Relaxed structures: P63/mmc Re(10-10) on C2/m CuNbO3(021)

6 cells of Re(10-10) on 1 of CuNbO3(021), with [0001] along [1-12]; the film is strained by +2.4% and −0.6% in the plane and −0.3% along its normal. The learned potential PET-MAD placed the film on the substrate, for up to three pairs of terminations. DFT then relaxed up to 6 Å on each side of the interface, with the rest of the substrate held and the rest of the film rigid, and the same atoms of each slab alone.

The interface (Cu28Nb28O84Re60), relaxed in r2SCAN+rVV10:
200
Lattice="9.0895 0 0 -4.417 8.2236 0 0 0 50.4" pbc="T T F"
O -1.269 3.299 7.495
O 4.749 2.511 7.758
O 2.204 0.857 8.102
Cu 8.178 1.591 8.185
Cu 5.404 0.882 8.374
O -2.238 6.21 8.541
O 4.288 8.059 8.733
Nb -1.407 4.525 8.824
O 3.634 5.245 8.945
O 1.595 7.497 9.024
Nb 4.434 3.556 9.181
Nb -2.872 7.988 9.244
O 0.232 4.67 9.586
O 6.231 3.745 9.942
Nb 3.035 6.884 9.914
Cu 0.566 2.957 10.123
O 3.445 2.561 10.318
Cu 6.821 2.005 10.425
O -1.31 7.978 10.632
O 1.011 1.261 10.692
O 4.927 7.025 11.021
O 7.333 0.363 11.128
O 2.406 5.823 11.484
Cu -0.698 6.459 11.524
Nb 3.016 1.336 11.834
Cu 5.609 5.618 11.953
Nb -0.176 0.466 12.261
O -0.08 4.903 12.352
O 2.255 3.08 12.528
O 4.619 1.316 12.671
O 6.198 4.105 12.748
O -0.6 2.197 12.888
O 1.749 0.437 13.003
Nb 1.827 4.814 12.996
Cu 0.687 7.962 13.406
Nb -1.312 3.885 13.58
O 3.932 7.612 13.687
Cu -1.975 7.111 13.77
O 3.426 4.923 14.201
O 1.369 6.482 14.242
O 0.699 4.045 14.635
O -1.359 5.605 14.677
Cu 4.043 3.417 15.107
O 7.224 2.916 15.19
Nb 3.38 6.643 15.297
Cu 1.381 2.566 15.472
O 4.736 1.867 15.875
Nb 0.241 5.715 15.881
O 7.084 0.107 15.99
O 4.928 6.494 16.195
O 1.931 1.037 16.252
O -0.225 7.423 16.457
Nb 6.618 1.816 16.565
O 2.123 5.664 16.572
Cu 5.478 4.965 16.975
Nb 3.479 0.888 17.149
Cu 2.816 4.114 17.339
O -0.365 4.615 17.257
O -0.872 1.926 17.77
O 6.16 3.485 17.812
O 5.49 1.048 18.204
O 3.433 2.607 18.246
Cu 8.834 0.42 18.677
O -1.49 8.142 18.759
Nb -0.918 3.646 18.867
Cu 1.755 7.792 19.041
O 5.11 7.093 19.444
Nb 5.032 2.717 19.451
O -1.631 5.334 19.559
O 0.63 3.496 19.764
O 2.306 6.263 19.821
O 4.567 4.426 20.026
O 6.915 2.666 20.141
Nb -2.097 7.043 20.135
Cu 1.18 1.968 20.544
Nb 3.854 6.114 20.719
O 4.426 1.618 20.826
Cu 7.608 1.117 20.909
O -0.497 7.152 21.34
O 1.862 0.488 21.381
O -3.224 6.275 21.774
O 3.807 7.834 21.815
Cu 0.12 5.646 22.246
O 3.301 5.145 22.329
Nb 3.873 0.649 22.436
Cu -2.543 4.795 22.61
O 0.812 4.096 23.013
Nb -3.682 7.944 23.02
O 3.161 2.337 23.128
O 5.421 0.499 23.333
O 7.098 3.266 23.39
O 0.269 1.429 23.596
Nb 2.695 4.045 23.704
O -1.8 7.893 23.711
Cu 1.555 7.194 24.113
Nb -0.444 3.117 24.288
O 4.801 6.844 24.395
Cu -1.107 6.343 24.478
O 4.295 4.155 24.909
O 2.237 5.714 24.95
O 1.567 3.277 25.343
O -0.491 4.837 25.384
Cu 4.911 2.649 25.815
O -0.997 2.148 25.898
Nb 4.248 5.875 26.005
Cu 2.249 1.798 26.18
Nb 1.123 4.968 26.533
O 5.604 1.099 26.583
O -3.119 5.966 26.635
O 3.629 7.604 26.814
O 2.76 0.285 27.093
O 0.632 6.665 27.074
O 3.011 4.98 27.258
Nb 7.533 1.083 27.389
Cu 6.359 4.411 27.438
Nb 4.463 0.086 27.919
Cu 3.542 3.339 27.925
O 0.642 3.849 27.944
Cu -2.839 7.44 28.12
O 6.961 3.033 28.437
O -0.231 1.351 28.741
O 6.242 0.669 28.962
O 3.975 1.794 28.952
Nb -0.224 3.296 29.565
O 5.683 6.333 29.58
O -0.149 7.36 29.558
O 4.571 4.027 29.74
Nb 5.66 2.483 29.906
O -0.885 4.934 30.001
Cu 2.505 2.107 30.077
Nb -1.818 6.659 30.568
O 2.252 0.312 30.888
O 7.463 2.473 30.871
O 1.118 3.062 30.89
O 2.51 5.757 30.94
Cu 8.183 0.746 31.015
Nb 4.414 5.465 31.041
Cu 0.943 7.116 31.059
O 5.24 1.476 31.649
O 4.505 7.445 31.626
Re 6.358 3.005 32.685
Re 1.674 0.197 32.776
Re 1.877 2.998 32.795
Re 1.839 5.675 32.831
Re 6.433 0.29 32.914
Re -2.506 5.628 32.893
Re 4.049 1.571 33.547
Re -0.419 1.595 33.622
Re -0.368 4.323 33.591
Re 4.118 4.254 33.58
Re 4.159 7.041 33.631
Re -0.318 7.06 33.568
Re 1.881 1.571 35.095
Re 6.346 1.576 35.123
Re 1.965 7.047 35.136
Re -2.622 7.077 35.13
Re 1.925 4.307 35.17
Re 6.384 4.296 35.18
Re 4.114 0.2 35.921
Re 8.623 0.216 35.93
Re -0.413 2.939 35.915
Re 4.114 2.924 35.924
Re -0.391 5.682 35.877
Re 4.198 5.67 35.934
Re 1.822 0.203 37.489
Re 6.368 0.206 37.519
Re 1.839 2.937 37.504
Re 6.421 2.949 37.511
Re -2.623 5.688 37.521
Re 1.886 5.689 37.518
Re -0.434 1.575 38.296
Re 4.111 1.575 38.296
Re -0.391 4.316 38.296
Re 4.154 4.316 38.296
Re -0.348 7.057 38.296
Re 4.196 7.057 38.296
Re 1.836 1.575 39.897
Re 6.381 1.575 39.897
Re 1.878 4.316 39.897
Re 6.423 4.316 39.897
Re -2.624 7.057 39.897
Re 1.921 7.057 39.897
Re 4.09 0.205 40.696
Re 8.634 0.205 40.696
Re -0.412 2.946 40.696
Re 4.132 2.946 40.696
Re -0.37 5.687 40.696
Re 4.175 5.687 40.696
Re 1.818 0.209 42.277
Re 6.363 0.209 42.277
Re 1.861 2.95 42.277
Re 6.405 2.95 42.277
Re -2.642 5.692 42.277
Re 1.903 5.692 42.277
Re -0.438 1.569 42.902
Re 4.107 1.569 42.902
Re -0.395 4.31 42.902
Re 4.15 4.31 42.902
Re -0.352 7.051 42.902
Re 4.192 7.051 42.902

The strained slab of P63/mmc Re(10-10) alone (Re60), relaxed in r2SCAN+rVV10:
60
Lattice="9.0895 0 0 -4.417 8.2236 0 0 0 23.04" pbc="T T F"
Re 1.758 0.24 6.513
Re 6.303 0.24 6.513
Re 1.8 2.981 6.513
Re 6.345 2.981 6.513
Re -2.702 5.722 6.513
Re 1.843 5.722 6.513
Re -0.493 1.614 7.152
Re 4.052 1.614 7.152
Re -0.451 4.355 7.152
Re 4.094 4.355 7.152
Re -0.408 7.097 7.152
Re 4.137 7.097 7.152
Re 1.778 1.614 8.745
Re 6.322 1.614 8.745
Re 1.82 4.355 8.745
Re 6.365 4.355 8.745
Re -2.682 7.096 8.745
Re 1.863 7.096 8.745
Re 4.03 0.243 9.518
Re 8.574 0.243 9.518
Re -0.472 2.985 9.518
Re 4.072 2.985 9.518
Re -0.43 5.726 9.518
Re 4.115 5.726 9.518
Re 1.758 0.243 11.126
Re 6.303 0.243 11.126
Re 1.801 2.984 11.126
Re 6.345 2.984 11.126
Re -2.702 5.725 11.126
Re 1.843 5.725 11.126
Re -0.492 1.613 11.905
Re 4.052 1.613 11.905
Re -0.45 4.354 11.905
Re 4.095 4.354 11.905
Re -0.407 7.096 11.905
Re 4.138 7.096 11.905
Re 1.777 1.613 13.506
Re 6.322 1.613 13.506
Re 1.82 4.354 13.506
Re 6.364 4.354 13.506
Re -2.683 7.095 13.506
Re 1.862 7.095 13.506
Re 4.031 0.243 14.305
Re 8.576 0.243 14.305
Re -0.471 2.984 14.305
Re 4.074 2.984 14.305
Re -0.429 5.726 14.305
Re 4.116 5.726 14.305
Re 1.759 0.248 15.886
Re 6.304 0.248 15.886
Re 1.802 2.989 15.886
Re 6.347 2.989 15.886
Re -2.7 5.73 15.886
Re 1.844 5.73 15.886
Re -0.496 1.608 16.511
Re 4.048 1.608 16.511
Re -0.454 4.349 16.511
Re 4.091 4.349 16.511
Re -0.411 7.09 16.511
Re 4.134 7.09 16.511
